Relaxed structures from a DFT study of one Ni atom on free-standing monolayer InSe with one Se vacancy in the upper face

They can include metastable forms and reference structures, such as a clean host or a free molecule. Learned potentials proposed many of the starting structures, and made any amorphous part.

A slab (In32NiSe31, net moment 2 μB), relaxed in r2SCAN+rVV10:
64
Lattice="16.0297 0 0 -8.0149 13.8821 0 0 0 19" pbc="T T F"
Se 0.007 0.006 6.674
Se -1.999 3.474 6.821
Se 2.009 3.498 6.796
Se 6.021 3.477 6.835
Se -0.003 6.952 6.819
Se -6.007 10.416 6.822
Se -1.997 10.406 6.819
Se 1.985 10.402 6.792
Se 6.026 10.45 6.839
Se -3.982 13.875 6.796
Se 4.047 13.878 6.838
Se 8.025 0 6.86
Se 10.027 3.477 6.852
Se 8.024 6.947 6.852
Se 12.016 6.939 6.868
Se 4.012 6.952 6.861
In 1.98 1.145 8.011
In 10.058 1.15 8.086
In 14.109 1.148 8.095
In 6 1.161 8.108
In 0.003 4.636 8.087
In 4.005 4.618 8.108
In 8.016 4.629 8.126
In 12.045 4.616 8.129
In -1.998 8.102 8.112
In 1.989 8.11 8.106
In 6.023 8.138 8.086
In 10.019 8.125 8.129
In -3.999 11.569 8.087
In 0.002 11.552 8.106
In 3.98 11.554 8.075
In 8.047 11.647 8.094
In 1.756 1.015 10.825
In 14.378 0.986 10.896
In 10.065 1.142 10.867
In 5.957 1.16 10.894
In -0.003 4.617 10.871
In 3.982 4.581 10.894
In 8.014 4.628 10.914
In 12.057 4.569 10.916
In -2.011 8.095 10.9
In 1.981 8.092 10.896
In 6.02 8.147 10.867
In 9.984 8.16 10.916
In 3.911 11.514 10.864
In -4.019 11.574 10.872
In -0.017 11.554 10.896
In 8.042 11.961 10.896
Ni 5.831 12.623 12.008
Se 3.883 0.019 12.108
Se 8.015 0.006 12.132
Se 14.093 3.348 12.13
Se 1.956 3.355 12.108
Se 4.012 6.94 12.132
Se 12.003 6.931 12.15
Se 9.945 10.533 12.13
Se 10.023 3.445 12.174
Se 6 3.466 12.181
Se -0.01 6.919 12.174
Se 7.994 6.96 12.174
Se -2.028 10.416 12.174
Se 1.973 10.395 12.213
Se 12.073 0.093 12.326
Se 6.116 10.412 12.326

A slab (In32NiSe31), relaxed in r2SCAN+rVV10:
64
Lattice="16.0297 0 0 -8.0149 13.8821 0 0 0 19" pbc="T T F"
Se 0.037 0.199 6.483
Ni 7.953 11.806 6.793
Se 6.063 10.364 6.881
Se 9.92 10.425 6.908
Se 8.018 0.019 6.996
Se -1.999 3.508 6.987
Se 2.004 3.517 6.99
Se 6.004 3.458 6.992
Se 10.028 3.454 6.985
Se 8.009 6.891 7.042
Se -0.006 6.984 6.966
Se 4.012 6.951 7.036
Se 12.005 6.961 7.031
Se -2.05 10.435 6.998
Se 2.034 10.429 6.999
Se -4.019 13.874 6.969
Se 4.028 13.86 6.966
In 1.891 1.106 8.133
In 14.168 1.083 8.105
In -4.097 11.576 8.246
In -0.006 11.578 8.241
In 4.088 11.558 8.241
In 5.987 1.144 8.267
In 10.053 1.14 8.264
In 4.007 4.611 8.286
In 8.019 4.558 8.29
In 12.023 4.613 8.274
In 0 4.675 8.26
In -1.996 8.124 8.274
In 1.985 8.118 8.277
In 6.022 8.082 8.299
In 9.991 8.106 8.281
In 7.993 10.761 9.062
In 14.454 1.1 10.936
In 1.58 1.103 10.959
In 0 4.703 11.049
In -4.096 11.566 11.049
In -0.001 11.591 11.02
In 4.099 11.559 11.045
In 5.926 1.148 11.055
In 10.109 1.146 11.052
In 3.988 4.593 11.064
In 8.017 4.572 11.075
In 12.042 4.594 11.053
In -2.003 8.132 11.059
In 1.999 8.129 11.062
In 6.032 8.157 11.117
In 9.992 8.162 11.101
In 8.014 11.953 11.657
Se 12.278 0.049 12.176
Se 3.76 0.052 12.189
Se 8.018 0.024 12.281
Se -1.951 3.414 12.262
Se 1.948 3.421 12.277
Se 10.044 3.445 12.349
Se -4.002 6.934 12.301
Se 3.994 6.932 12.313
Se 8.018 6.911 12.32
Se -2.029 10.473 12.292
Se 2.028 10.473 12.289
Se 5.991 3.447 12.353
Se -0.004 6.998 12.36
Se -5.957 10.395 12.51
Se 5.955 10.395 12.517

A slab (In32NiSe31, net moment 2 μB), relaxed in r2SCAN+rVV10:
64
Lattice="16.0297 0 0 -8.0149 13.8821 0 0 0 19" pbc="T T F"
Se 0.016 0.014 6.644
Se 11.978 0.022 6.814
Se 6.003 10.362 6.818
Se 3.987 0.001 6.997
Se 8.022 0.014 7.032
Se -2.005 3.488 6.964
Se 1.994 3.456 6.995
Se 6.008 3.47 6.995
Se 10.014 3.458 7.022
Se 4.022 6.943 7.03
Se 8.002 6.944 7.022
Se 12.016 6.94 7.023
Se 0 6.952 6.973
Se -5.997 10.403 6.963
Se -1.997 10.409 6.973
Se 1.998 10.411 6.952
Ni 6.005 12.721 7.179
In 1.893 1.096 8.219
In 14.091 1.175 8.204
In -0.001 4.642 8.249
In 3.978 11.554 8.248
In 8.065 11.621 8.198
In 10.067 1.132 8.293
In 5.987 1.16 8.273
In 3.997 4.608 8.272
In 8.004 4.621 8.284
In 12.027 4.613 8.278
In -1.994 8.106 8.266
In 1.999 8.113 8.255
In 10.008 8.11 8.279
In 6.013 8.151 8.293
In -3.998 11.562 8.251
In 0.008 11.558 8.256
In 1.629 0.947 11.03
In 14.319 1.047 11.019
In -0.01 4.631 11.035
In 1.997 8.114 11.044
In -4.012 11.561 11.036
In 0.008 11.556 11.045
In 4.001 11.568 11.033
In 8.063 11.867 11.015
In 5.941 1.159 11.059
In 10.093 1.151 11.079
In 3.974 4.569 11.058
In 8 4.619 11.073
In 12.051 4.586 11.065
In -1.995 8.106 11.054
In 9.996 8.143 11.066
In 6.041 8.163 11.079
Se 3.844 0.012 12.249
Se 8.015 0.008 12.287
Se 12.186 0.012 12.272
Se 1.932 3.331 12.251
Se -1.954 3.382 12.308
Se 10.025 3.466 12.342
Se 0.006 6.936 12.33
Se 4.012 6.939 12.288
Se 8.014 6.949 12.342
Se 12.019 6.94 12.306
Se -2.008 10.423 12.331
Se 2.013 10.419 12.348
Se 6.1 10.547 12.27
Se 9.965 10.499 12.31
Se 5.991 3.46 12.356

A slab (In32NiSe31, net moment 2 μB), relaxed in r2SCAN+rVV10:
64
Lattice="16.0297 0 0 -8.0149 13.8821 0 0 0 19" pbc="T T F"
Se -0.002 0.001 6.756
Se 8.013 0.005 6.912
Se -2.006 3.483 6.872
Se 2.002 3.482 6.874
Se 6.01 3.472 6.903
Se 10.016 3.472 6.904
Se -0.002 6.947 6.883
Se 4.01 6.94 6.912
Se 8.013 6.94 6.903
Se 12.018 6.94 6.913
Se -6.003 10.405 6.872
Se -2.001 10.409 6.885
Se 1.997 10.409 6.884
Se 5.999 10.405 6.874
Se -3.999 13.878 6.874
Se 3.995 13.877 6.872
In 1.972 1.14 8.1
In 14.053 1.14 8.098
In 8.013 11.603 8.097
In 5.998 1.157 8.176
In 10.028 1.156 8.175
In -0.003 4.632 8.155
In 3.999 4.619 8.177
In 8.012 4.628 8.181
In 12.027 4.619 8.176
In -2 8.101 8.169
In 1.997 8.101 8.167
In 6.015 8.107 8.176
In 10.012 8.108 8.176
In -4.006 11.567 8.154
In -0.002 11.563 8.167
In 4.002 11.567 8.156
In 1.834 1.061 10.892
In 14.191 1.061 10.89
In -0.001 4.625 10.941
In -4.013 11.571 10.94
In 4.008 11.571 10.942
In 8.013 11.762 10.889
In 5.979 1.157 10.963
In 10.048 1.157 10.962
In 3.991 4.601 10.964
In 8.013 4.627 10.969
In 12.037 4.6 10.963
In -2.001 8.102 10.955
In 1.998 8.101 10.954
In 6.026 8.126 10.963
In 10.001 8.126 10.963
In -0.002 11.564 10.954
Se 3.927 0.008 12.195
Se 8.013 0.004 12.217
Se 12.1 0.008 12.196
Ni 16.026 0 12.234
Se 1.969 3.4 12.195
Se 14.058 3.399 12.195
Se 6.004 3.468 12.244
Se 10.022 3.468 12.242
Se -0.001 6.933 12.231
Se 4.009 6.94 12.216
Se 8.013 6.947 12.243
Se 12.018 6.94 12.216
Se -2.013 10.417 12.231
Se 2.009 10.417 12.231
Se 6.055 10.477 12.194
Se 9.971 10.477 12.195

A slab (In32NiSe31, net moment 2 μB), relaxed in r2SCAN+rVV10:
64
Lattice="16.0297 0 0 -8.0149 13.8821 0 0 0 19" pbc="T T F"
Se -0.001 0 6.394
Se 6.015 3.474 7.238
Se 10.012 3.474 7.238
Se -0.002 6.944 7.227
Se 8.013 6.936 7.238
Se -2.003 10.41 7.227
Se 1.999 10.41 7.227
Se 3.974 0.01 7.263
Se 8.013 0.009 7.271
Se 12.053 0.01 7.263
Se 1.995 3.439 7.263
Se 14.032 3.438 7.263
Se 4.013 6.937 7.273
Se 12.013 6.937 7.273
Se 6.034 10.435 7.263
Se 9.992 10.435 7.263
In 1.689 0.977 8.242
In 14.338 0.976 8.242
In 8.013 11.931 8.243
In 5.983 1.167 8.519
In 10.044 1.167 8.519
In -0.002 4.628 8.498
In 4.002 4.599 8.52
In 8.013 4.628 8.524
In 12.025 4.599 8.52
In -1.997 8.103 8.513
In 1.994 8.103 8.513
In 6.032 8.116 8.52
In 9.994 8.116 8.52
In -4.009 11.569 8.498
In -0.002 11.56 8.513
In 4.005 11.569 8.498
Ni -0.002 0.002 9.998
In 1.771 1.023 11.341
In 14.255 1.023 11.341
In 5.995 1.178 11.301
In 10.031 1.178 11.301
In -0.002 4.627 11.274
In 4.016 4.604 11.302
In 8.013 4.628 11.317
In 12.01 4.604 11.302
In -1.996 8.103 11.302
In 1.992 8.103 11.301
In 6.035 8.101 11.302
In 9.991 8.101 11.302
In -4.009 11.568 11.274
In -0.002 11.558 11.301
In 4.006 11.569 11.274
In 8.013 11.837 11.339
Se 3.926 0.022 12.513
Se 12.101 0.022 12.513
Se 1.981 3.39 12.513
Se 14.046 3.389 12.514
Se 6.069 10.471 12.513
Se 9.957 10.472 12.513
Se 8.013 0.004 12.561
Se 6.012 3.472 12.607
Se 10.014 3.472 12.606
Se -0.002 6.927 12.585
Se 4.009 6.94 12.561
Se 8.013 6.939 12.606
Se 12.018 6.94 12.561
Se -2.017 10.419 12.584
Se 2.014 10.419 12.584

A slab (In32NiSe31, net moment 2 μB), relaxed in r2SCAN+rVV10:
64
Lattice="16.0297 0 0 -8.0149 13.8821 0 0 0 19" pbc="T T F"
Se 8.017 13.861 6.644
Se 2.04 3.502 6.821
Se 13.987 3.507 6.82
Se 8.013 0.005 7.023
Se 6 3.479 7.023
Se 10.025 3.479 7.023
Se -0.001 6.945 6.958
Se 4.013 6.927 7.032
Se 8.013 6.942 6.995
Se 12.014 6.927 7.032
Se -1.998 10.405 6.975
Se 1.994 10.406 6.974
Se 6.018 10.427 6.996
Se 10.007 10.427 6.996
Se -3.995 13.875 6.966
Se 3.991 13.874 6.964
Ni -0.006 2.314 7.181
In 1.983 1.093 8.207
In 14.041 1.091 8.204
In -3.999 11.562 8.25
In 8.013 11.698 8.216
In 5.994 1.158 8.28
In 10.032 1.158 8.279
In 3.962 4.598 8.295
In 8.013 4.639 8.285
In 12.063 4.597 8.296
In -0.001 4.657 8.254
In -1.992 8.095 8.258
In 1.989 8.096 8.258
In 6.023 8.116 8.273
In 10.004 8.116 8.273
In -0.002 11.555 8.268
In 3.994 11.563 8.25
In 1.757 0.961 11.023
In 14.269 0.96 11.02
In -0.001 4.632 11.038
In -1.99 8.096 11.047
In 1.987 8.096 11.047
In -4.003 11.573 11.034
In 3.999 11.575 11.035
In 8.013 11.988 11.028
In 5.959 1.152 11.067
In 10.068 1.151 11.067
In 3.962 4.565 11.081
In 8.013 4.642 11.074
In 12.064 4.565 11.081
In 6.044 8.152 11.058
In 9.982 8.152 11.058
In -0.002 11.555 11.056
Se 6.097 10.542 12.249
Se 9.929 10.541 12.25
Se 3.901 0 12.308
Se 8.013 0.002 12.307
Se 12.125 0.001 12.308
Se 1.93 3.324 12.277
Se 14.096 3.324 12.274
Se 6.001 3.466 12.343
Se 10.024 3.465 12.343
Se -0.002 6.93 12.35
Se 4.011 6.936 12.29
Se 12.015 6.936 12.29
Se -2.016 10.409 12.333
Se 2.012 10.409 12.333
Se 8.013 6.961 12.356

A slab (In32NiSe31, net moment 2 μB), relaxed in r2SCAN+rVV10:
64
Lattice="16.0297 0 0 -8.0149 13.8821 0 0 0 19" pbc="T T F"
Se 8.01 13.873 6.676
Se -1.984 3.44 6.843
Se 1.975 3.442 6.843
Se 8.011 6.933 6.842
Se -0.004 6.965 6.789
Se -5.996 10.396 6.796
Se -1.999 10.411 6.823
Se 1.991 10.411 6.824
Se 5.987 10.396 6.798
Se -4.01 13.879 6.82
Se 4.004 13.879 6.821
Se 8.012 0.009 6.873
Se 6.009 3.462 6.854
Se 10.013 3.461 6.856
Se 3.998 6.934 6.862
Se 12.024 6.934 6.863
In 8.011 11.595 8.015
In 1.949 1.089 8.091
In 5.984 1.145 8.131
In 10.04 1.144 8.133
In 14.072 1.089 8.098
In 3.978 4.6 8.088
In 8.011 4.628 8.131
In 12.045 4.6 8.089
In -0.005 4.663 8.076
In -1.99 8.106 8.106
In 1.982 8.105 8.107
In 6.014 8.109 8.112
In 10.008 8.11 8.112
In -4.009 11.565 8.087
In -0.004 11.562 8.116
In 4.001 11.565 8.089
In 8.01 11.858 10.827
In 1.682 0.941 10.892
In 14.359 0.926 10.897
In 5.945 1.158 10.919
In 10.091 1.157 10.92
In 3.976 4.596 10.869
In 8.016 4.629 10.919
In 12.057 4.596 10.869
In -0.001 4.749 10.864
In -2 8.122 10.897
In 1.998 8.12 10.898
In 6.037 8.145 10.899
In 9.991 8.147 10.898
In -4.02 11.581 10.872
In -0.001 11.578 10.904
In 4.017 11.579 10.874
Ni 0.001 2.526 12
Se 3.867 0.007 12.132
Se 12.166 0.005 12.135
Se 4.01 6.937 12.136
Se 12.019 6.939 12.135
Se 6.087 10.511 12.112
Se 9.939 10.515 12.11
Se 8.017 0.023 12.153
Se 5.988 3.48 12.18
Se 10.045 3.479 12.179
Se -0.001 6.981 12.218
Se 8.015 6.955 12.185
Se -2.023 10.434 12.174
Se 2.019 10.432 12.175
Se 2.055 3.387 12.324
Se 13.975 3.38 12.322

A slab (In32NiSe31, net moment 2 μB), relaxed in r2SCAN+rVV10:
64
Lattice="16.0297 0 0 -8.0149 13.8821 0 0 0 19" pbc="T T F"
Se 3.753 13.795 6.602
Se -2.009 3.584 6.689
Se 16.015 0.015 6.849
Se -0.026 7.094 6.813
Se 9.978 3.472 6.928
Se -4.018 6.994 6.931
Se 1.938 10.437 6.925
Se 6.031 10.409 6.943
Se 7.827 0.033 7.007
Se 5.96 3.447 7
Se 1.964 3.453 7.009
Se 4.003 6.941 6.982
Se 8.004 6.924 6.97
Se -6.018 10.431 7.029
Se -2.102 10.528 6.979
Se 3.613 0.168 7.555
In 13.809 1.135 7.678
In -0.042 4.763 8.047
In 9.959 1.119 8.137
In 12.048 4.626 8.094
In 3.984 11.606 8.096
In 7.979 4.607 8.244
In 1.979 8.127 8.192
In 6.011 8.108 8.242
In 10 8.093 8.243
In -2.012 8.179 8.18
In -0.053 11.593 8.245
In 7.991 11.648 8.238
In 3.959 4.621 8.269
In 5.88 1.2 8.384
In -4.08 11.584 8.398
In 1.408 1.419 8.707
In 14.065 1.224 10.422
In 0.146 4.908 10.83
In 10.137 1.107 10.936
Ni 0.31 2.282 10.909
In 12.199 4.51 10.875
In 4.128 11.624 10.886
In 8.053 4.574 11.034
In 10.092 7.981 11.021
In -1.928 8.126 10.977
In 6.09 8.094 11.029
In 2.095 8.158 10.981
In 0.057 11.574 11.031
In 6.029 1.165 11.147
In 4.009 4.533 11.056
In 8.197 11.615 11.077
In -3.921 11.453 11.161
In 1.478 0.312 11.738
Se 12.322 0.08 12.089
Se -1.671 3.339 12.076
Se 10.162 3.429 12.191
Se -3.869 6.804 12.207
Se 2.15 10.484 12.228
Se 6.109 10.483 12.234
Se 8.136 0.006 12.303
Se 1.918 3.451 12.252
Se 4.052 6.932 12.257
Se 8.067 6.887 12.312
Se 0.085 7.037 12.301
Se 6.053 3.484 12.394
Se 10.081 10.253 12.368
Se -1.874 10.359 12.386
Se -3.991 13.789 12.398

A slab (In32NiSe31, net moment 2 μB), relaxed in r2SCAN+rVV10:
64
Lattice="16.0297 0 0 -8.0149 13.8821 0 0 0 19" pbc="T T F"
Se 7.978 13.799 6.524
Se -2.018 3.501 6.612
Se 2.039 3.537 6.671
Se 10.007 3.452 6.823
Se 8.018 6.929 6.826
Se 12.006 6.953 6.825
Se 1.958 10.432 6.84
Se 5.95 10.381 6.79
Se 10.028 10.388 6.756
Se -2.049 10.478 6.834
Se 7.948 0.019 6.886
Se 6.009 3.484 6.893
Se -0.027 6.916 6.915
Se 3.988 6.926 6.879
Se 12.053 0.023 6.96
Se 3.777 0.145 7.16
In 14.185 1.227 8.023
In -0.013 4.491 8.044
In 12.074 4.593 8.015
In 8.002 11.586 7.961
In 9.989 1.163 8.137
In 1.539 1.348 8.086
In 3.957 4.597 8.131
In 8.041 4.633 8.129
In -2.04 8.144 8.087
In 1.985 8.117 8.116
In 6.017 8.094 8.094
In 10.006 8.116 8.098
In 3.989 11.538 8.13
In -4.086 11.577 8.118
In -0.037 11.58 8.14
In 5.966 1.194 8.195
Ni -0.314 2.35 9.866
In 12.192 4.5 10.803
In 7.89 11.669 10.783
In 14.55 0.408 10.933
In 10.068 1.14 10.915
In 4.075 4.633 10.937
In 8.128 4.625 10.916
In 0.257 4.661 10.931
In 2.017 8.136 10.894
In 6.059 8.085 10.873
In 10.014 8.124 10.892
In -2.047 8.15 10.863
In 3.956 11.495 10.914
In -4.101 11.589 10.886
In -0.049 11.579 10.932
In 6.016 1.204 10.966
In 1.73 1.424 11.096
Se -1.738 3.149 11.829
Se 3.802 0.097 12.054
Se 12.045 6.862 12.088
Se -0.026 6.961 12.117
Se 6.015 10.389 12.148
Se 9.875 10.507 12.13
Se 4.14 13.851 12.076
Se 8.022 0.007 12.22
Se 6.102 3.518 12.218
Se 10.161 3.463 12.162
Se 8.05 6.941 12.187
Se 4.034 6.977 12.154
Se -2.09 10.45 12.193
Se 1.944 10.409 12.229
Se 2.167 3.648 12.476

A slab (In32NiSe31, net moment 2 μB), relaxed in r2SCAN+rVV10:
64
Lattice="16.0297 0 0 -8.0149 13.8821 0 0 0 19" pbc="T T F"
Se 8.016 13.819 6.554
Se 2.069 3.537 6.728
Se 13.958 3.539 6.73
Se -1.99 10.404 6.943
Se 1.992 10.406 6.943
Se 8.014 0 6.99
Se 6.013 3.483 6.995
Se 10.012 3.484 7
Se 4.026 6.941 6.999
Se 8.012 6.946 6.962
Se 12.002 6.941 6.999
Se -6.011 10.411 6.963
Se 6.013 10.412 6.965
Se 3.956 0.028 7.065
Se 12.07 0.031 7.062
Se 0 6.851 7.102
In 1.802 1.231 8.038
In 14.229 1.229 8.025
In 0 4.399 8.149
In 8.017 11.698 8.142
In 3.954 4.6 8.231
In 12.07 4.602 8.233
In 2.019 8.102 8.25
In -4 11.54 8.23
In 4.002 11.543 8.229
In 0 11.555 8.244
In 6.011 1.174 8.261
In 10.016 1.174 8.262
In 8.01 4.652 8.264
In -2.019 8.102 8.25
In 6.031 8.112 8.257
In 9.996 8.111 8.255
Ni -0.005 2.171 9.634
In 5.996 1.175 11.036
In 10.024 1.178 11.038
In 3.949 4.576 11.039
In 12.067 4.588 11.04
In 8.007 4.657 11.05
In -2.022 8.096 11.022
In 2.022 8.097 11.021
In 9.975 8.148 11.039
In 6.05 8.152 11.042
In -3.999 11.525 11.003
In 4.007 11.532 11.002
In 0.002 11.552 11.038
In 8.03 11.96 10.979
In 1.713 1.054 11.086
In 14.267 1.11 11.073
In -0.007 4.415 11.072
Se 3.876 0.009 12.18
Se 12.148 0.016 12.186
Se 0 6.831 12.17
Se 6.111 10.541 12.227
Se 9.931 10.528 12.234
Se 5.997 3.482 12.31
Se 10.02 3.486 12.309
Se 4.028 6.937 12.276
Se 11.996 6.943 12.279
Se 8.012 6.965 12.347
Se -2.003 10.402 12.33
Se 2.012 10.406 12.328
Se -0.004 13.877 12.308
Se 2.022 3.384 12.427
Se 13.988 3.412 12.446

A slab (In32NiSe31, net moment 2 μB), relaxed in r2SCAN+rVV10:
64
Lattice="16.0297 0 0 -8.0149 13.8821 0 0 0 19" pbc="T T F"
Se 6.007 3.44 6.837
Se 10.02 3.44 6.837
Se 2.008 3.478 6.752
Se 14.019 3.478 6.753
Se 4.011 6.921 6.811
Se 8.013 6.917 6.83
Se 12.016 6.921 6.81
Se -2.012 10.37 6.825
Se 2.008 10.37 6.825
Se -3.977 13.827 6.756
Se -0.002 13.835 6.812
Se 3.974 13.827 6.756
Se -0.001 6.907 6.85
Se 6.085 10.426 7.002
Se 9.941 10.425 7.002
Se 8.014 13.791 7.161
In 6.007 1.108 8.077
In 10.019 1.108 8.077
In 2.119 1.195 8.064
In 13.908 1.194 8.063
In -0.001 4.57 8.073
In 3.993 4.611 8.086
In 8.013 4.608 8.103
In 12.033 4.612 8.087
In 6.005 8.047 8.129
In 10.022 8.046 8.129
In -2.018 8.064 8.108
In 2.015 8.064 8.108
In -0.001 11.522 8.096
In -3.995 11.555 8.112
In 3.991 11.554 8.113
In 8.013 11.45 8.558
In 6.041 1.122 10.866
In 9.985 1.121 10.866
In 2.258 1.164 10.854
In 13.767 1.164 10.854
In -0.002 4.529 10.864
In 3.997 4.601 10.882
In 8.013 4.62 10.887
In 12.029 4.602 10.882
In -2.012 8.047 10.894
In 2.008 8.047 10.894
In 6.008 8.057 10.908
In 10.018 8.056 10.908
In -0.002 11.511 10.886
In -3.958 11.555 10.893
In 3.953 11.554 10.894
In 8.013 13.303 11.032
Ni 8.013 10.859 11.08
Se 6.008 3.436 12.139
Se 10.017 3.436 12.138
Se -0.002 6.851 12.13
Se -6 10.418 12.09
Se 5.996 10.418 12.091
Se 2.005 3.409 12.185
Se 14.021 3.409 12.185
Se 4 6.892 12.189
Se 8.013 6.908 12.199
Se 12.026 6.892 12.19
Se -1.986 10.351 12.181
Se 1.981 10.351 12.182
Se -3.904 13.837 12.248
Se -0.002 13.832 12.159
Se 3.899 13.837 12.248

A slab (In32NiSe31, net moment 2 μB), relaxed in r2SCAN+rVV10:
64
Lattice="16.0297 0 0 -8.0149 13.8821 0 0 0 19" pbc="T T F"
Se 1.974 3.482 6.434
Se 0.046 0.026 6.938
Se 1.977 10.38 7.045
Se 10.008 10.379 7.03
Se 3.963 13.859 7.044
Se 3.942 0.005 7.109
Se -1.991 3.484 7.119
Se 9.972 3.463 7.1
Se -0.017 6.856 7.135
Se 7.983 6.923 7.07
Se 11.987 6.925 7.078
Se -2.015 10.379 7.066
Se 5.984 10.393 7.063
Se -0.02 13.861 7.085
Se 5.918 3.464 7.153
Se 3.975 6.84 7.206
In 14.059 1.098 8.202
In 1.961 1.439 8.194
In 0.248 4.431 8.239
In 8.019 11.617 8.245
In 5.973 1.122 8.349
In 3.677 4.396 8.27
In -2.023 8.059 8.346
In 9.981 8.089 8.345
In -4.034 11.546 8.325
In -0.015 11.536 8.343
In 3.971 11.543 8.323
In 9.996 1.142 8.356
In 7.95 4.624 8.367
In 11.999 4.617 8.353
In 1.964 8.083 8.351
In 5.994 8.079 8.362
Ni 1.927 3.318 10.05
In 14.153 1.081 11.005
In 8.083 11.863 11.04
In 1.525 0.944 11.138
In 5.911 1.125 11.12
In 10.014 1.151 11.146
In 7.972 4.641 11.149
In 11.969 4.617 11.132
In -2.044 8.095 11.126
In 1.977 8.113 11.121
In 9.963 8.129 11.137
In 6.048 8.165 11.141
In -4.021 11.537 11.103
In -0.005 11.551 11.135
In 3.997 11.578 11.107
In 3.863 4.502 11.216
In 0.026 4.592 11.17
Se 14.021 3.385 12.316
Se 4.004 6.913 12.322
Se 6.109 10.569 12.328
Se -4.214 13.878 12.274
Se 12.12 0.022 12.358
Se 5.956 3.449 12.391
Se 9.976 3.464 12.426
Se -0.028 6.915 12.384
Se 11.979 6.943 12.406
Se 7.992 6.952 12.447
Se -2.02 10.404 12.414
Se 2.016 10.417 12.426
Se 9.941 10.489 12.366
Se -0.041 13.876 12.394
Se 1.875 3.24 12.566
